Relaxed structures: I4/mmm In(101) on P-3m1 Ta2C(01-11)

7 cells of In(101) on 4 of Ta2C(01-11), with [13-1] along [1-213]; the film is strained by +3.8% and +0.7% in the plane and −3.7% along its normal. The learned potential PET-MAD placed the film on the substrate, for up to three pairs of terminations. DFT then relaxed up to 6 Å on each side of the interface, with the rest of the substrate held and the rest of the film rigid, and the same atoms of each slab alone.

The interface (C20In35Ta40), relaxed in r2SCAN+rVV10:
95
Lattice="-1.5513 5.6192 0 -10.8592 -5.6192 0 0 0 35.84" pbc="T T F"
Ta -10.857 -4.558 6.723
C -10.858 -0.392 6.68
C -7.756 -0.392 6.68
C -4.653 -0.392 6.68
C -1.55 -0.392 6.68
Ta -9.306 1.061 6.723
Ta -6.203 1.061 6.723
Ta -3.1 1.061 6.723
Ta -9.308 -1.879 6.982
Ta -6.206 -1.879 6.982
Ta -4.654 3.74 6.982
Ta -1.552 3.74 6.982
Ta -10.859 -0.236 8.983
Ta -7.756 -0.236 8.983
Ta -4.654 -0.236 8.983
Ta -1.551 -0.236 8.983
C -9.308 -1.758 9.101
C -6.205 -1.758 9.101
C -4.654 3.861 9.101
C -1.551 3.861 9.101
Ta -10.861 -3.29 9.28
Ta -7.758 -3.29 9.28
Ta -6.207 2.329 9.28
Ta -3.104 2.329 9.28
Ta -9.308 -1.522 11.285
Ta -6.205 -1.521 11.285
Ta -3.103 -1.522 11.285
Ta -1.551 4.098 11.285
C -10.859 -3.05 11.473
C -7.757 -3.05 11.473
C -6.205 2.57 11.473
C -3.103 2.57 11.473
Ta -9.308 -4.578 11.66
Ta -7.757 1.042 11.66
Ta -4.654 1.042 11.66
Ta -1.551 1.042 11.66
Ta -10.859 -2.809 13.655
Ta -7.757 -2.804 13.654
Ta -6.202 2.815 13.652
Ta -3.099 2.811 13.651
C -9.315 -4.354 13.84
C -7.765 1.269 13.842
C -4.661 1.27 13.845
C -1.556 1.262 13.835
Ta -9.321 -0.266 13.984
Ta -6.216 -0.261 13.988
Ta -3.118 -0.27 13.983
Ta -1.564 5.346 13.984
Ta -9.328 -4.191 15.975
Ta -7.771 1.449 15.977
Ta -4.636 1.445 15.987
Ta -1.57 1.415 15.97
C -9.331 -0.051 16.185
C -3.118 -0.054 16.216
C -6.233 -0.038 16.179
C -1.568 5.549 16.186
Ta -3.135 4.065 16.348
Ta -10.881 -1.549 16.365
Ta -7.785 -1.527 16.361
Ta -4.681 -1.514 16.352
In -0.242 0.084 18.637
In -9.283 0.187 18.636
In -5.923 0.314 18.579
In -1.735 2.675 18.628
In -9.395 -2.827 18.658
In -6.237 -2.705 18.652
In -4.699 3.154 18.695
In -2.379 1.677 21.386
In -9.828 -3.135 21.543
In -6.458 -2.405 21.539
In -3.171 -1.503 21.492
In -5.571 0.793 21.524
In -1.411 4.893 21.539
In -8.865 0.015 21.581
In -11.105 -4.492 24.097
In -7.781 -3.689 24.097
In -10.219 -1.281 24.097
In -6.894 -0.478 24.097
In -3.57 0.325 24.097
In -6.008 2.733 24.097
In -2.684 3.536 24.097
In -11.649 -2.615 26.634
In -8.325 -1.812 26.634
In -5.001 -1.01 26.634
In -1.676 -0.207 26.634
In -10.763 0.596 26.634
In -7.438 1.399 26.634
In -4.114 2.201 26.634
In -9.755 -3.133 29.275
In -6.431 -2.33 29.275
In -3.107 -1.528 29.275
In -12.193 -0.725 29.275
In -8.869 0.078 29.275
In -5.545 0.881 29.275
In -2.221 1.683 29.275

The strained slab of I4/mmm In(101) alone (In35), relaxed in r2SCAN+rVV10:
35
Lattice="-1.5513 5.6192 0 -10.8592 -5.6192 0 0 0 24" pbc="T T F"
In -8.433 -1.864 6.832
In -5.109 -1.061 6.832
In -1.784 -0.258 6.832
In -10.871 0.545 6.832
In -7.546 1.347 6.832
In -4.222 2.15 6.832
In -0.898 2.953 6.832
In -9.869 -3.168 9.487
In -6.544 -2.365 9.487
In -3.22 -1.562 9.487
In -8.982 0.043 9.487
In -5.658 0.846 9.487
In -2.334 1.649 9.487
In -1.447 4.86 9.487
In -7.967 -3.69 11.994
In -10.404 -1.282 11.994
In -7.08 -0.479 11.994
In -3.756 0.323 11.994
In -0.432 1.126 11.994
In -6.194 2.732 11.994
In -2.869 3.534 11.994
In -8.511 -1.814 14.531
In -5.186 -1.011 14.531
In -1.862 -0.208 14.531
In -10.948 0.595 14.531
In -7.624 1.397 14.531
In -4.3 2.2 14.531
In -0.976 3.003 14.531
In -9.941 -3.135 17.173
In -6.617 -2.332 17.173
In -3.293 -1.529 17.173
In -9.055 0.076 17.173
In -5.731 0.879 17.173
In -2.406 1.682 17.173
In -1.52 4.893 17.173
